Relaxed structures from a DFT study of an ordered monolayer of the alkene C4H8 (Si-H* + R-CH=CH2 → Si-CH2CH2R*, R = ethyl) on Si(100)-(2×1), with one H on each dimer atom; 3.38 molecules per nm², 2 per cell

They can include metastable forms, forms that only their symmetry keeps from distorting, and reference structures, such as a clean host or a free molecule. Many lattices were held, and may come from another functional. Learned potentials proposed many of the starting structures, and made any amorphous part.

A slab (8 C, 28 H and 28 Si atoms), relaxed in rev-vdW-DF2 with the first 16 atoms held:
64
Lattice="5.4358 -5.4358 0 5.4358 5.4358 0 0 0 36" pbc="T T F"
H 3.521 -1.914 1
H 4.632 -0.804 1
H 0.806 0.806 1.006
H 6.239 0.804 1
H 1.912 1.912 1.006
H 7.35 1.914 1
H 3.524 3.523 1.006
H 4.63 4.63 1.006
Si 2.718 -2.718 1.928
Si 0 0 1.928
Si 5.436 0 1.928
Si 2.718 2.718 1.928
Si 4.077 -4.077 3.287
Si 1.359 -1.359 3.287
Si 6.795 -1.359 3.287
Si 4.077 1.359 3.287
Si 5.413 -2.695 4.664
Si 2.742 -0.022 4.659
Si 8.131 0.022 4.663
Si 5.458 2.696 4.659
Si 1.36 1.355 5.954
Si 4.078 4.074 5.956
Si 4.076 -1.353 6.113
Si 6.792 1.364 6.112
Si 2.721 2.711 7.29
Si 5.441 5.428 7.289
Si 2.709 -2.705 7.523
Si 5.428 0.013 7.527
Si 4.154 -4.13 8.769
Si 6.872 -1.415 8.774
Si 4 1.431 8.811
Si 6.719 4.147 8.812
Si 5.96 -3.218 9.985
Si 8.681 -0.496 9.984
Si 2.204 0.506 10.052
Si 4.922 3.225 10.053
H 5.619 -2.87 11.406
H 8.34 -0.151 11.407
H 2.882 -2.036 11.5
H 5.61 0.684 11.496
H 4.311 -1.074 11.855
C 2.462 0.059 11.891
H 7.032 1.652 11.862
C 5.18 2.777 11.893
C 3.258 -1.223 12.153
C 5.978 1.497 12.154
H 1.445 -0.032 12.32
H 4.161 2.684 12.315
H 2.925 0.917 12.411
H 5.637 3.638 12.412
H 6.349 -1.063 13.177
H 9.06 1.655 13.183
C 3.185 -1.687 13.611
C 5.903 1.029 13.611
H 5.029 -2.854 13.739
H 7.75 -0.134 13.741
C 3.945 -2.987 13.877
H 2.122 -1.815 13.885
C 6.666 -0.27 13.875
H 4.839 0.898 13.88
H 3.574 -0.889 14.269
H 6.281 1.829 14.274
H 3.777 -3.347 14.905
H 6.498 -0.634 14.9

A slab (8 C, 28 H and 28 Si atoms), relaxed in rev-vdW-DF2 with the first 16 atoms held:
64
Lattice="8.1537 -2.7179 0 5.4358 5.4358 0 0 0 36" pbc="T T F"
H 4.632 -0.804 1
H 0.806 0.806 1.006
H 6.239 0.804 1
H 1.912 1.912 1.006
H 7.35 1.914 1
H 3.523 3.524 1.006
H 8.957 3.522 1
H 4.63 4.63 1.006
Si 0 0 1.928
Si 5.436 0 1.928
Si 2.718 2.718 1.928
Si 8.154 2.718 1.928
Si 6.795 -1.359 3.287
Si 4.077 1.359 3.287
Si 9.513 1.359 3.287
Si 6.795 4.077 3.287
Si 8.131 0.022 4.65
Si 10.849 2.74 4.65
Si 2.74 -0.022 4.654
Si 5.458 2.696 4.655
Si 9.512 -1.355 5.94
Si 12.231 1.364 5.939
Si 6.796 1.354 6.095
Si 9.513 4.072 6.094
Si 8.153 -2.712 7.266
Si 10.871 0.006 7.265
Si 5.444 -0.013 7.499
Si 8.162 2.705 7.499
Si 4.002 1.41 8.741
Si 6.72 4.127 8.741
Si 6.869 -1.43 8.776
Si 9.587 1.287 8.776
Si 2.193 0.497 9.942
Si 4.911 3.215 9.942
Si 8.666 -0.509 10.006
Si 11.384 2.21 10.007
H 2.527 0.159 11.368
H 5.244 2.876 11.369
H 5.306 -0.678 11.469
H 8.02 2.038 11.465
C 8.408 -0.065 11.847
H 6.575 1.091 11.797
C 11.126 2.653 11.849
H 9.295 3.813 11.797
C 4.91 -1.492 12.11
C 7.627 1.225 12.107
H 9.426 0.013 12.277
H 12.143 2.729 12.281
H 7.935 -0.921 12.36
H 10.65 1.798 12.36
H 7.292 3.783 13.148
H 4.578 1.066 13.158
C 4.965 -1.041 13.574
C 7.684 1.678 13.57
H 3.143 0.162 13.677
H 5.862 2.88 13.682
C 4.227 0.272 13.837
C 6.946 2.991 13.833
H 6.026 -0.937 13.867
H 8.746 1.783 13.861
H 7.274 0.881 14.217
H 9.99 3.597 14.218
H 4.38 0.619 14.871
H 7.107 3.343 14.865

A slab (8 C, 28 H and 28 Si atoms), relaxed in rev-vdW-DF2 with the first 16 atoms held:
64
Lattice="5.4358 -5.4358 0 5.4358 5.4358 0 0 0 36" pbc="T T F"
H 3.521 -1.914 1
H 4.632 -0.804 1
H 0.806 0.806 1.006
H 6.239 0.804 1
H 1.912 1.912 1.006
H 7.35 1.914 1
H 3.524 3.523 1.006
H 4.63 4.63 1.006
Si 2.718 -2.718 1.928
Si 0 0 1.928
Si 5.436 0 1.928
Si 2.718 2.718 1.928
Si 4.077 -4.077 3.287
Si 1.359 -1.359 3.287
Si 6.795 -1.359 3.287
Si 4.077 1.359 3.287
Si 5.41 -2.697 4.654
Si 2.74 -0.023 4.661
Si 8.134 0.024 4.66
Si 5.46 2.695 4.662
Si 6.786 -4.077 5.947
Si 4.082 4.082 5.954
Si 4.079 -1.366 6.107
Si 6.798 1.358 6.114
Si 8.141 -2.709 7.268
Si 0.006 0 7.298
Si 2.726 -2.721 7.528
Si 5.439 -0.01 7.515
Si 3.988 1.421 8.742
Si 6.871 -1.43 8.795
Si 1.308 -1.282 8.798
Si 9.578 1.275 8.803
Si 5.948 -3.233 10.016
Si 8.667 -0.525 10.046
Si 2.24 0.506 10.043
Si 4.92 3.207 9.957
H 5.573 -2.841 11.43
H 5.227 2.821 11.377
H 7.198 1.628 11.738
H 3.69 -0.482 11.819
C 2.793 0.166 11.836
C 8.343 -0.21 11.9
H 6.208 0.172 11.879
H 3.13 1.146 12.222
H 9.267 0.24 12.313
C 7.132 0.653 12.257
H 8.25 -1.205 12.379
H 1.605 -1.511 12.494
H 0.729 0.019 12.525
C 1.713 -0.442 12.742
H 5.588 2.542 13.688
C 7.012 0.882 13.769
H 4.842 0.946 13.91
H 7.88 1.477 14.109
C 1.999 -0.279 14.242
C 5.71 1.566 14.185
H 2.531 1.851 14.208
H 7.092 -0.095 14.282
H 6.252 -3.912 14.55
H 3.02 -0.647 14.46
C 1.844 1.163 14.728
H 1.309 -0.927 14.811
H 5.671 1.734 15.273
H 2.05 1.25 15.806
